Relaxed surfaces of PdTaW2 (P4/nmm)

Miller indices refer to the conventional cell with roughly a = 3.2 Å, c = 12.6 Å. A slab's termination, or an adsorbate's site, needn't be the most stable one. Unless it was free, the lattice is the bulk crystal's, which may come from another functional.

A (001) slab (2 Pd, 2 Ta and 4 W atoms), relaxed in r2SCAN:
8
Lattice="3.2153 0 0 0 3.2153 0 0 0 25.7108" pbc="T T F"
Pd 2.411 2.411 7.417
Ta 0.804 0.804 8.89
W 2.411 2.411 10.52
W 0.804 0.804 12.045
W 2.411 2.411 13.666
W 0.804 0.804 15.191
Ta 2.411 2.411 16.821
Pd 0.804 0.804 18.294
